Relaxed structures from a DFT study of Tc on Mg's site in MgO (Fm-3m)

They can include metastable forms and reference structures, such as a clean host or a free molecule. Learned potentials proposed many of the starting structures, and made any amorphous part.

A periodic cell (Mg79O80Tc, charge +2, net moment 3 μB), relaxed in HSE06:
160
Lattice="4.2019 8.4039 -8.4039 8.4039 8.4039 4.2019 8.4039 -8.4039 4.2019" pbc="T T T"
Mg 4.201 8.357 -8.358
Mg 4.201 6.295 -6.294
O 6.299 6.304 -6.306
Mg 8.395 6.311 -6.304
Mg 6.306 8.399 -6.295
O 8.412 2.101 -4.216
Mg 10.459 2.101 -4.156
Mg 4.21 4.207 -4.205
O 6.303 4.201 -4.202
Mg 8.396 4.207 -4.199
O 10.518 4.19 -4.216
Mg 12.605 4.249 -4.156
O 4.199 6.302 -4.198
Mg 6.303 6.303 -4.202
O 8.406 6.302 -4.206
Mg 10.5 6.313 -4.199
O 6.303 8.405 -4.202
Mg 8.404 8.401 -4.21
O 10.502 8.404 -4.203
Mg 12.604 8.413 -4.2
O 8.401 10.505 -4.212
Mg 10.508 10.505 -4.211
O 12.601 10.505 -4.199
O 10.502 12.606 -4.203
Mg 12.604 12.597 -4.2
Mg 8.405 10.505 -2.157
Mg 6.311 -0.003 -2.101
O 8.41 0.001 -2.104
Mg 10.501 -0.004 -2.092
O 12.605 0.012 -2.106
O 2.02 2.101 -2.101
Mg 4.258 2.101 -2.1
O 6.313 2.101 -2.103
Mg 8.399 2.101 -2.093
O 10.52 2.101 -2.107
O 14.692 2.101 -2.109
O 4.196 4.19 -2.1
Mg 6.311 4.205 -2.101
O 8.41 4.201 -2.104
Mg 10.501 4.206 -2.092
O 12.605 4.19 -2.106
Mg 14.71 4.207 -2.093
O 6.306 6.304 -2.098
Mg 8.404 6.295 -2.109
O 10.505 6.303 -2.101
Mg 12.605 6.311 -2.092
O 14.703 6.302 -2.104
Mg 16.799 6.295 -2.102
Mg 6.3 8.399 -2.109
O 8.404 8.416 -2.096
Mg 10.508 8.4 -2.11
O 12.599 8.405 -2.098
Mg 14.699 8.401 -2.101
O 10.489 10.505 -2.094
Mg 12.61 10.505 -2.109
O 14.697 10.505 -2.098
Mg 16.752 10.505 -2.102
Mg 10.508 12.61 -2.11
O 12.599 12.605 -2.098
Mg 14.699 12.609 -2.101
Mg 12.605 2.101 -2.045
O 10.491 -4.214 0.014
Mg 6.3 -2.091 -0.004
O 8.405 -2.106 0.012
Mg 10.509 -2.091 -0.003
O 2.087 0.013 -0.014
Mg 4.211 -0.004 0.004
O 6.304 0.001 -0.002
Mg 8.405 0.009 -0.002
O 10.507 0.001 0.002
Mg 12.606 -0.003 0.008
Mg 2.146 2.101 0.046
O 4.195 2.101 -0.015
Mg 6.312 2.101 0.003
O 8.408 2.101 -0.003
Mg 10.501 2.101 0.009
O 12.608 2.101 0.01
Mg 14.707 2.101 0
Mg 4.211 4.206 0.004
O 6.304 4.202 -0.002
Mg 8.405 4.193 -0.002
O 10.507 4.202 0.002
Mg 12.606 4.205 0.008
O 14.707 4.201 0
Mg 16.807 4.205 -0.008
Mg 6.3 6.293 -0.004
O 8.405 6.308 0.012
Mg 10.509 6.293 -0.003
O 12.603 6.304 0.004
Mg 14.707 6.303 0
O 16.81 6.304 -0.004
Mg 18.904 6.293 0.003
Mg 8.404 8.357 -0.046
O 10.491 8.417 0.014
Mg 12.614 8.399 -0.003
O 14.707 8.405 0
Mg 16.799 8.399 0.003
O 18.922 8.417 -0.014
Mg 10.55 10.505 -0.046
O 12.598 10.505 0.015
Mg 14.707 10.505 0
O 8.404 -4.282 2.101
Mg 6.256 -4.155 2.101
Mg 10.551 -4.154 2.101
O 6.315 -2.106 2.1
O 10.492 -2.106 2.102
Mg 12.614 -2.093 2.102
Mg 8.404 -2.043 2.101
O 4.198 0.001 2.095
Mg 6.301 0.009 2.1
O 8.404 0.008 2.101
Mg 10.506 0.009 2.103
O 12.609 0.001 2.107
Mg 4.21 2.101 2.105
O 6.3 2.101 2.097
Mg 8.404 2.101 2.101
O 10.508 2.101 2.106
Mg 12.598 2.101 2.097
O 14.721 2.101 2.109
O 4.198 4.201 2.095
Mg 6.301 4.193 2.1
O 8.404 4.194 2.101
Mg 10.506 4.193 2.103
O 12.609 4.201 2.107
Mg 14.703 4.207 2.093
O 16.808 4.19 2.106
Mg 8.404 6.245 2.101
O 6.315 6.308 2.1
O 10.492 6.308 2.102
Mg 12.614 6.295 2.102
O 14.71 6.302 2.104
Mg 16.808 6.311 2.092
O 18.908 6.303 2.101
Mg 10.551 8.357 2.101
O 12.6 8.416 2.102
O 8.404 8.484 2.101
O 8.403 -6.303 4.122
O 10.491 -4.214 4.188
O 8.402 -2.106 4.19
Mg 10.507 -2.091 4.207
O 12.606 -2.101 4.202
O 10.503 0.001 4.204
Mg 12.596 -0.004 4.198
O 14.72 0.013 4.216
Mg 10.496 2.101 4.199
O 12.612 2.101 4.217
Mg 14.661 2.101 4.157
O 10.503 4.202 4.204
Mg 12.596 4.206 4.198
O 14.72 4.189 4.216
Mg 16.808 4.249 4.156
O 8.402 6.308 4.19
Mg 10.507 6.293 4.207
O 12.606 6.303 4.202
O 16.808 2.101 4.282
O 12.611 0.012 6.303
Mg 14.66 -0.047 6.303
O 14.787 2.101 6.303
Tc 16.807 2.101 6.303
O 12.611 4.19 6.303

A periodic cell (Mg79O80Tc, charge +1, net moment 2 μB), relaxed in HSE06:
160
Lattice="4.2019 8.4039 -8.4039 8.4039 8.4039 4.2019 8.4039 -8.4039 4.2019" pbc="T T T"
Mg 4.201 8.383 -8.364
Mg 4.201 6.299 -6.297
O 6.3 6.305 -6.305
Mg 8.397 6.307 -6.303
Mg 6.305 8.403 -6.297
O 8.404 2.101 -4.205
Mg 10.487 2.101 -4.184
O 12.605 2.101 -4.187
Mg 4.208 4.203 -4.205
O 6.303 4.202 -4.202
Mg 8.398 4.203 -4.199
O 10.512 4.196 -4.21
Mg 12.605 4.223 -4.162
O 4.2 6.301 -4.199
Mg 6.303 6.303 -4.202
O 8.406 6.301 -4.205
Mg 10.502 6.306 -4.2
O 6.303 8.404 -4.202
Mg 8.404 8.402 -4.207
O 10.505 8.402 -4.204
O 8.404 10.505 -4.207
Mg 10.508 10.505 -4.207
O 10.505 12.608 -4.204
Mg 6.307 -0.002 -2.1
O 8.406 -0.001 -2.101
Mg 10.501 0 -2.094
O 12.605 0.003 -2.098
O 2.116 2.101 -2.101
Mg 4.232 2.101 -2.1
O 6.307 2.101 -2.1
Mg 8.402 2.101 -2.097
O 10.507 2.101 -2.1
Mg 12.604 2.101 -2.07
O 14.704 2.101 -2.101
O 4.205 4.199 -2.1
Mg 6.307 4.204 -2.1
O 8.406 4.203 -2.101
Mg 10.501 4.203 -2.094
O 12.605 4.199 -2.098
Mg 14.709 4.203 -2.095
O 6.306 6.305 -2.099
Mg 8.404 6.299 -2.107
O 10.505 6.303 -2.101
Mg 12.605 6.307 -2.095
O 14.703 6.301 -2.103
Mg 16.801 6.299 -2.101
Mg 6.3 8.403 -2.107
O 8.405 8.407 -2.104
Mg 10.508 8.403 -2.107
O 12.603 8.403 -2.101
Mg 14.702 8.402 -2.102
Mg 8.405 10.505 -2.131
O 10.502 10.505 -2.102
Mg 12.608 10.505 -2.105
O 14.702 10.505 -2.101
Mg 16.777 10.505 -2.102
Mg 10.508 12.607 -2.107
O 12.603 12.607 -2.101
Mg 14.702 12.608 -2.102
O 10.497 -4.208 0.008
Mg 6.301 -2.098 -0.002
O 8.405 -2.109 0.009
Mg 10.507 -2.098 -0.001
O 2.093 0.007 -0.008
Mg 4.208 0 0.004
O 6.305 -0.002 0.001
Mg 8.404 0.004 0
O 10.504 -0.002 0.002
Mg 12.605 -0.002 0.005
Mg 2.118 2.101 0.018
O 4.203 2.101 -0.002
Mg 6.307 2.101 0.003
O 8.405 2.101 0
Mg 10.502 2.101 0.005
O 12.605 2.101 0.005
Mg 14.707 2.101 0
Mg 4.208 4.203 0.004
O 6.305 4.204 0.001
Mg 8.404 4.198 0
O 10.504 4.204 0.002
Mg 12.605 4.204 0.005
O 14.707 4.202 0
Mg 16.808 4.204 -0.005
Mg 6.301 6.3 -0.002
O 8.405 6.311 0.009
Mg 10.507 6.3 -0.001
O 12.604 6.305 0.003
Mg 14.707 6.303 0
O 16.809 6.305 -0.003
Mg 18.906 6.3 0.002
Mg 8.404 8.383 -0.039
O 10.497 8.41 0.008
Mg 12.611 8.403 -0.003
O 14.707 8.404 0
Mg 16.802 8.403 0.003
O 18.916 8.41 -0.008
Mg 10.522 10.505 -0.017
O 12.606 10.505 0.003
Mg 14.707 10.505 0
O 8.404 -4.256 2.101
Mg 6.263 -4.181 2.101
Mg 10.544 -4.181 2.101
O 6.312 -2.109 2.1
Mg 8.404 -2.069 2.101
O 10.496 -2.109 2.102
Mg 12.612 -2.097 2.102
O 4.202 -0.001 2.098
Mg 6.302 0.004 2.101
O 8.404 0.002 2.101
Mg 10.505 0.004 2.101
O 12.606 -0.001 2.104
Mg 4.206 2.101 2.103
O 6.303 2.101 2.1
Mg 8.404 2.101 2.101
O 10.505 2.101 2.102
Mg 12.602 2.101 2.099
O 14.709 2.101 2.101
O 4.202 4.203 2.099
Mg 6.302 4.198 2.101
O 8.404 4.201 2.101
Mg 10.505 4.198 2.101
O 12.606 4.204 2.104
Mg 14.704 4.203 2.095
O 16.808 4.199 2.098
O 6.312 6.311 2.1
Mg 8.404 6.271 2.101
O 10.496 6.311 2.102
Mg 12.612 6.299 2.102
O 14.71 6.301 2.103
Mg 16.808 6.307 2.095
O 18.908 6.303 2.101
Mg 10.544 8.383 2.101
O 12.609 8.407 2.102
O 8.403 8.458 2.101
O 10.497 -4.208 4.194
O 8.403 -2.109 4.193
Mg 10.506 -2.098 4.205
O 12.606 -2.101 4.202
Mg 8.403 0.004 4.203
O 10.502 -0.002 4.201
Mg 12.599 0 4.198
O 14.715 0.007 4.21
O 8.403 2.101 4.202
Mg 10.5 2.101 4.199
O 12.604 2.101 4.204
Mg 14.689 2.101 4.184
O 16.808 2.101 4.187
Mg 8.403 4.198 4.203
O 10.502 4.204 4.201
Mg 12.599 4.203 4.198
O 14.714 4.196 4.21
Mg 16.808 4.223 4.163
O 8.403 6.311 4.193
Mg 10.506 6.3 4.205
O 12.606 6.303 4.202
O 12.602 0.003 6.302
Mg 14.667 -0.021 6.303
O 14.692 2.101 6.303
Tc 16.808 2.101 6.303
O 12.603 4.199 6.302

A periodic cell (Mg79O80Tc, net moment 1 μB), relaxed in HSE06:
160
Lattice="4.2019 8.4039 -8.4039 8.4039 8.4039 4.2019 8.4039 -8.4039 4.2019" pbc="T T T"
Mg 4.201 6.303 -6.302
O 6.302 6.303 -6.303
Mg 6.3 8.405 -6.301
Mg 12.605 0.011 -4.198
O 8.401 2.101 -4.201
Mg 10.515 2.101 -4.198
Mg 4.202 4.2 -4.203
O 6.303 4.202 -4.202
Mg 8.404 4.2 -4.202
O 10.507 4.199 -4.206
Mg 12.605 4.191 -4.198
O 4.201 6.299 -4.199
Mg 6.303 6.302 -4.202
O 8.405 6.299 -4.205
Mg 10.507 6.303 -4.201
O 12.605 6.305 -4.2
O 6.303 8.402 -4.202
Mg 8.404 8.4 -4.206
O 10.505 8.403 -4.205
Mg 12.605 8.405 -4.2
O 8.406 10.505 -4.207
Mg 10.508 10.505 -4.205
O 10.505 12.607 -4.205
Mg 12.605 12.605 -4.2
O 12.605 14.705 -4.2
O 12.605 2.101 -4.098
Mg 6.305 -0.002 -2.101
O 8.404 0 -2.102
Mg 10.506 0.001 -2.099
O 12.605 -0.007 -2.09
O 2.149 2.101 -2.101
Mg 4.219 2.101 -2.1
O 6.305 2.101 -2.1
Mg 8.405 2.101 -2.101
O 10.497 2.101 -2.09
Mg 12.604 2.101 -2.073
O 14.712 2.101 -2.091
O 4.205 4.203 -2.1
Mg 6.305 4.204 -2.101
O 8.404 4.202 -2.102
Mg 10.506 4.201 -2.099
O 12.605 4.209 -2.09
Mg 14.704 4.201 -2.099
O 6.303 6.303 -2.101
Mg 8.405 6.303 -2.102
O 10.505 6.303 -2.101
Mg 12.604 6.303 -2.1
O 14.706 6.303 -2.102
Mg 6.305 8.405 -2.103
O 8.404 8.397 -2.112
Mg 10.503 8.405 -2.103
O 12.605 8.404 -2.1
Mg 14.704 8.402 -2.101
Mg 8.405 10.505 -2.129
O 10.512 10.505 -2.112
Mg 12.604 10.505 -2.101
O 14.704 10.505 -2.102
Mg 16.79 10.505 -2.102
Mg 10.503 12.605 -2.104
O 12.605 12.606 -2.1
Mg 14.704 12.608 -2.101
O 10.502 -4.205 0.004
Mg 6.305 -2.1 -0.001
O 8.404 -2.099 -0.002
Mg 10.502 -2.101 -0.001
O 2.098 0.003 -0.004
Mg 4.202 0.002 0.001
O 6.303 0 0
Mg 8.404 0.001 -0.002
O 10.504 -0.001 0.003
Mg 12.605 -0.004 0.003
Mg 2.089 2.101 0.004
O 4.204 2.101 0.002
Mg 6.304 2.101 0.002
O 8.402 2.101 0.002
Mg 10.501 2.101 0.003
O 12.603 2.101 0.005
Mg 14.706 2.101 0
Mg 4.202 4.2 0.001
O 6.303 4.202 0
Mg 8.404 4.201 -0.002
O 10.504 4.203 0.003
Mg 12.605 4.206 0.003
O 14.706 4.205 0
Mg 16.808 4.206 -0.004
Mg 6.305 6.303 -0.001
O 8.404 6.301 -0.002
Mg 10.502 6.303 -0.001
O 12.604 6.307 0.003
Mg 14.706 6.304 0
O 16.809 6.307 -0.003
Mg 18.911 6.303 0.001
Mg 8.404 8.415 -0.004
O 10.502 8.407 0.004
Mg 12.606 8.406 -0.001
O 14.706 8.404 0
Mg 16.807 8.406 0
O 18.911 8.407 -0.004
Mg 10.494 10.505 -0.004
O 12.608 10.505 -0.001
Mg 14.706 10.505 0
Mg 6.29 -4.189 2.101
O 8.404 -4.154 2.101
Mg 10.517 -4.189 2.101
Mg 4.199 -2.099 2.1
O 6.301 -2.098 2.1
Mg 8.404 -2.084 2.101
O 10.506 -2.098 2.102
Mg 12.608 -2.099 2.102
O 4.2 -0.001 2.099
Mg 6.301 0.002 2.1
O 8.404 0.002 2.101
Mg 10.506 0.002 2.101
O 12.607 -0.001 2.102
Mg 4.2 2.101 2.101
O 6.303 2.101 2.101
Mg 8.404 2.101 2.101
O 10.504 2.101 2.101
Mg 12.607 2.101 2.101
O 14.701 2.101 2.091
Mg 6.301 4.201 2.1
O 8.404 4.2 2.101
Mg 10.506 4.201 2.101
O 12.607 4.203 2.102
Mg 14.709 4.201 2.099
O 16.808 4.209 2.09
O 6.301 6.301 2.1
Mg 8.404 6.286 2.101
O 10.506 6.301 2.102
Mg 12.608 6.301 2.102
O 14.707 6.303 2.101
Mg 16.808 6.303 2.099
O 18.908 6.303 2.101
O 8.404 8.356 2.101
Mg 10.517 8.391 2.101
O 12.609 8.403 2.102
O 16.808 2.101 4.098
O 10.502 -4.204 4.198
Mg 10.502 -2.1 4.203
O 12.606 -2.101 4.202
O 10.504 0 4.202
Mg 12.605 0.002 4.201
O 14.709 0.003 4.205
O 8.406 2.101 4.2
Mg 10.503 2.101 4.2
O 12.603 2.101 4.2
Mg 14.718 2.101 4.198
O 10.504 4.202 4.202
Mg 12.605 4.2 4.201
O 14.709 4.2 4.205
Mg 16.808 4.191 4.198
Mg 10.502 6.303 4.203
O 12.606 6.303 4.202
O 12.604 -4.201 6.301
Mg 12.603 -2.103 6.302
O 12.602 -0.001 6.302
Mg 14.694 -0.013 6.302
O 14.658 2.101 6.302
Tc 16.807 2.101 6.303
O 12.602 4.203 6.302

A periodic cell (Mg79O80Tc, charge +2, net moment 3 μB), relaxed in DD-r2SCAN (33.3% exact exchange):
160
Lattice="4.1658 8.3316 -8.3316 8.3316 8.3316 4.1658 8.3316 -8.3316 4.1658" pbc="T T T"
Mg 4.164 8.283 -8.283
O 6.244 6.25 -6.25
Mg 4.164 6.24 -6.239
Mg 8.321 6.257 -6.248
Mg 6.251 8.327 -6.239
Mg 8.339 10.414 -6.243
O 8.337 2.083 -4.178
Mg 4.173 4.171 -4.168
O 6.247 4.165 -4.165
Mg 8.322 4.171 -4.161
O 10.427 4.153 -4.179
O 4.162 6.247 -4.161
Mg 6.247 6.249 -4.165
O 8.333 6.247 -4.169
Mg 10.408 6.259 -4.162
O 6.247 8.333 -4.165
Mg 8.33 8.329 -4.172
O 10.411 8.332 -4.166
Mg 12.495 8.34 -4.164
O 8.328 10.414 -4.174
Mg 10.416 10.415 -4.173
O 12.492 10.415 -4.162
O 10.411 12.497 -4.166
Mg 12.495 12.489 -4.164
Mg 10.366 2.083 -4.117
Mg 12.496 4.215 -4.117
Mg 6.255 -0.002 -2.082
O 8.336 0.001 -2.085
Mg 10.409 -0.004 -2.072
O 12.496 0.011 -2.087
O 2.007 2.083 -2.082
Mg 4.217 2.083 -2.081
O 6.256 2.083 -2.084
Mg 8.325 2.083 -2.073
O 10.427 2.083 -2.088
O 14.565 2.083 -2.089
O 4.16 4.155 -2.082
Mg 6.255 4.168 -2.082
O 8.336 4.164 -2.085
Mg 10.409 4.17 -2.072
O 12.496 4.155 -2.087
Mg 14.582 4.171 -2.073
Mg 8.331 6.24 -2.091
O 10.413 6.249 -2.082
O 14.575 6.247 -2.085
Mg 16.653 6.24 -2.082
O 6.251 6.25 -2.079
Mg 12.496 6.257 -2.073
Mg 6.244 8.327 -2.09
O 8.331 8.343 -2.077
Mg 10.417 8.328 -2.092
O 12.49 8.333 -2.079
Mg 14.571 8.329 -2.082
Mg 8.331 10.414 -2.134
O 10.399 10.415 -2.076
Mg 12.501 10.415 -2.091
O 14.57 10.415 -2.08
Mg 16.609 10.415 -2.083
Mg 10.417 12.501 -2.092
O 12.49 12.496 -2.079
Mg 14.571 12.5 -2.082
Mg 12.495 2.083 -2.029
O 10.399 -4.178 0.015
Mg 6.244 -2.073 -0.004
O 8.332 -2.087 0.012
Mg 10.418 -2.073 -0.002
O 2.068 0.013 -0.013
Mg 4.174 -0.004 0.005
O 6.249 0 -0.001
Mg 8.332 0.008 0
O 10.415 0 0.002
Mg 12.496 -0.002 0.009
Mg 2.129 2.083 0.048
O 4.159 2.083 -0.013
Mg 6.256 2.083 0.004
O 8.334 2.083 -0.002
Mg 10.41 2.083 0.009
O 12.498 2.083 0.01
Mg 14.579 2.083 0.001
Mg 4.174 4.17 0.005
O 6.249 4.166 -0.001
Mg 8.332 4.157 0
O 10.415 4.166 0.002
Mg 12.496 4.168 0.008
O 14.579 4.165 0.001
Mg 16.662 4.168 -0.007
Mg 6.244 6.239 -0.004
Mg 10.418 6.239 -0.002
Mg 14.579 6.249 0.001
Mg 18.74 6.239 0.004
O 8.332 6.253 0.012
O 12.493 6.25 0.005
O 16.665 6.25 -0.003
Mg 8.331 8.283 -0.047
O 10.399 8.344 0.015
Mg 12.505 8.327 -0.002
O 14.579 8.333 0.001
Mg 16.653 8.327 0.004
O 18.759 8.344 -0.013
Mg 10.46 10.414 -0.046
O 12.489 10.415 0.014
Mg 14.579 10.415 0.001
O 8.33 -4.24 2.084
Mg 6.2 -4.117 2.083
Mg 10.461 -4.117 2.084
O 6.259 -2.087 2.083
O 10.402 -2.087 2.085
Mg 12.505 -2.074 2.084
Mg 8.33 -2.029 2.084
O 4.161 0.001 2.078
Mg 6.246 0.008 2.083
O 8.33 0.007 2.084
Mg 10.414 0.009 2.085
O 12.499 0.001 2.09
O 6.245 2.083 2.08
Mg 8.33 2.083 2.084
O 10.416 2.083 2.088
Mg 12.488 2.083 2.079
O 14.592 2.083 2.091
Mg 6.246 4.157 2.083
O 8.33 4.159 2.084
Mg 10.414 4.157 2.085
O 12.499 4.164 2.09
Mg 14.576 4.171 2.075
O 16.662 4.155 2.088
Mg 8.33 6.195 2.084
Mg 12.505 6.24 2.084
O 14.583 6.247 2.086
O 18.745 6.249 2.084
O 6.259 6.253 2.083
O 10.402 6.253 2.085
Mg 16.662 6.257 2.075
Mg 10.461 8.283 2.084
O 12.491 8.343 2.084
O 8.33 8.406 2.084
O 8.33 -6.249 4.092
Mg 14.532 2.083 4.12
Mg 16.662 4.214 4.119
O 10.399 -4.178 4.153
O 8.329 -2.087 4.155
Mg 10.416 -2.073 4.171
O 12.496 -2.083 4.167
O 10.412 0 4.169
Mg 12.486 -0.004 4.163
O 14.593 0.013 4.181
Mg 10.405 2.083 4.163
O 12.502 2.083 4.181
O 16.662 2.083 4.241
O 10.412 4.166 4.169
Mg 12.486 4.17 4.163
O 14.593 4.153 4.181
Mg 10.416 6.239 4.172
O 12.496 6.249 4.167
O 8.329 6.253 4.156
O 12.493 -4.167 6.244
O 12.501 0.011 6.249
Mg 14.531 -0.049 6.249
O 14.654 2.083 6.25
Tc 16.662 2.083 6.25
O 12.501 4.155 6.249

A periodic cell (Mg79O80Tc, charge +1, net moment 2 μB), relaxed in DD-r2SCAN (33.3% exact exchange):
160
Lattice="4.1658 8.3316 -8.3316 8.3316 8.3316 4.1658 8.3316 -8.3316 4.1658" pbc="T T T"
Mg 4.165 8.309 -8.29
Mg 4.165 6.244 -6.242
O 6.245 6.251 -6.25
Mg 8.325 6.253 -6.249
Mg 6.251 8.331 -6.242
Mg 8.335 10.415 -6.246
O 8.33 2.083 -4.167
Mg 4.171 4.167 -4.168
O 6.248 4.166 -4.165
Mg 8.325 4.167 -4.162
O 10.422 4.159 -4.173
O 4.163 6.247 -4.162
Mg 6.248 6.249 -4.165
O 8.333 6.247 -4.168
Mg 10.411 6.252 -4.164
O 6.248 8.331 -4.165
Mg 8.332 8.33 -4.17
O 10.414 8.33 -4.168
Mg 12.496 8.335 -4.165
O 8.332 10.415 -4.17
Mg 10.417 10.415 -4.17
O 10.414 12.499 -4.168
Mg 12.496 12.494 -4.165
Mg 10.394 2.083 -4.145
O 12.497 2.083 -4.146
Mg 12.496 4.189 -4.124
Mg 6.253 -0.002 -2.082
O 8.333 -0.001 -2.083
Mg 10.41 -0.001 -2.075
O 12.496 0.002 -2.078
O 2.102 2.083 -2.082
Mg 4.194 2.083 -2.081
O 6.252 2.083 -2.082
Mg 8.328 2.083 -2.078
O 10.415 2.083 -2.081
Mg 12.496 2.083 -2.053
O 14.578 2.083 -2.082
O 4.169 4.164 -2.081
Mg 6.253 4.168 -2.082
O 8.333 4.167 -2.083
Mg 10.41 4.167 -2.075
O 12.496 4.164 -2.078
Mg 14.582 4.167 -2.076
Mg 8.331 6.244 -2.089
O 10.414 6.249 -2.082
O 14.577 6.247 -2.084
Mg 16.656 6.244 -2.083
O 6.251 6.251 -2.081
Mg 12.496 6.253 -2.076
Mg 6.245 8.331 -2.089
O 8.332 8.334 -2.086
Mg 10.418 8.331 -2.089
O 12.494 8.33 -2.082
Mg 14.575 8.33 -2.083
O 16.659 8.334 -2.083
Mg 8.332 10.415 -2.112
O 10.412 10.415 -2.084
Mg 12.499 10.415 -2.087
O 14.575 10.415 -2.083
Mg 16.633 10.415 -2.083
Mg 10.418 12.498 -2.089
O 12.494 12.499 -2.082
Mg 14.575 12.499 -2.083
O 16.659 12.496 -2.083
O 10.406 -4.172 0.008
Mg 6.246 -2.079 -0.002
O 8.332 -2.09 0.008
Mg 10.417 -2.079 -0.001
O 2.074 0.007 -0.007
Mg 4.172 -0.001 0.004
O 6.25 -0.002 0.001
Mg 8.331 0.004 0
O 10.413 -0.002 0.003
Mg 12.496 -0.002 0.005
Mg 2.102 2.083 0.021
O 4.167 2.083 -0.001
Mg 6.253 2.083 0.004
O 8.332 2.083 0.001
Mg 10.411 2.083 0.005
O 12.496 2.083 0.005
Mg 14.58 2.083 0.001
Mg 4.172 4.167 0.004
O 6.25 4.168 0.001
Mg 8.331 4.162 0
O 10.413 4.168 0.003
Mg 12.496 4.168 0.005
O 14.58 4.166 0.001
Mg 16.663 4.168 -0.004
Mg 6.246 6.245 -0.002
Mg 10.417 6.245 -0.001
Mg 14.58 6.249 0.001
Mg 18.743 6.245 0.002
O 8.332 6.256 0.008
O 12.495 6.251 0.004
O 16.664 6.251 -0.003
Mg 8.331 8.309 -0.04
O 10.406 8.338 0.008
Mg 12.503 8.331 -0.002
O 14.58 8.331 0.001
Mg 16.656 8.331 0.003
O 18.753 8.338 -0.007
Mg 10.434 10.415 -0.019
O 12.497 10.415 0.003
Mg 14.58 10.415 0.001
O 8.331 -4.212 2.083
Mg 6.207 -4.143 2.083
Mg 10.455 -4.143 2.084
O 6.256 -2.09 2.083
Mg 8.331 -2.054 2.083
O 10.406 -2.09 2.084
Mg 12.503 -2.078 2.084
O 4.165 -0.001 2.081
Mg 6.248 0.004 2.083
O 8.331 0.001 2.083
Mg 10.414 0.004 2.084
O 12.497 -0.001 2.086
O 6.248 2.083 2.083
Mg 8.331 2.083 2.083
O 10.414 2.083 2.084
Mg 12.492 2.083 2.081
O 14.582 2.083 2.083
O 4.165 4.167 2.081
Mg 6.248 4.162 2.083
O 8.331 4.165 2.083
Mg 10.414 4.162 2.084
O 12.497 4.167 2.086
Mg 14.577 4.167 2.077
O 16.664 4.164 2.08
Mg 8.331 6.22 2.083
Mg 12.503 6.244 2.084
O 14.583 6.247 2.085
O 18.745 6.249 2.083
O 6.256 6.256 2.083
O 10.406 6.256 2.084
Mg 16.663 6.253 2.077
Mg 10.455 8.308 2.084
O 12.501 8.334 2.084
O 8.331 8.378 2.083
Mg 14.56 2.083 4.146
O 16.663 2.083 4.147
Mg 16.663 4.189 4.125
O 10.406 -4.172 4.159
O 8.33 -2.09 4.159
Mg 10.415 -2.079 4.169
O 12.497 -2.083 4.166
O 10.412 -0.002 4.166
Mg 12.49 -0.001 4.162
O 14.588 0.007 4.174
O 8.33 2.083 4.166
Mg 10.409 2.083 4.163
O 12.495 2.083 4.168
O 10.412 4.168 4.166
Mg 12.49 4.167 4.162
O 14.588 4.159 4.174
Mg 10.415 6.245 4.169
O 12.497 6.249 4.166
O 8.33 6.256 4.159
Mg 14.539 -0.023 6.249
O 14.56 2.083 6.249
Tc 16.663 2.083 6.249
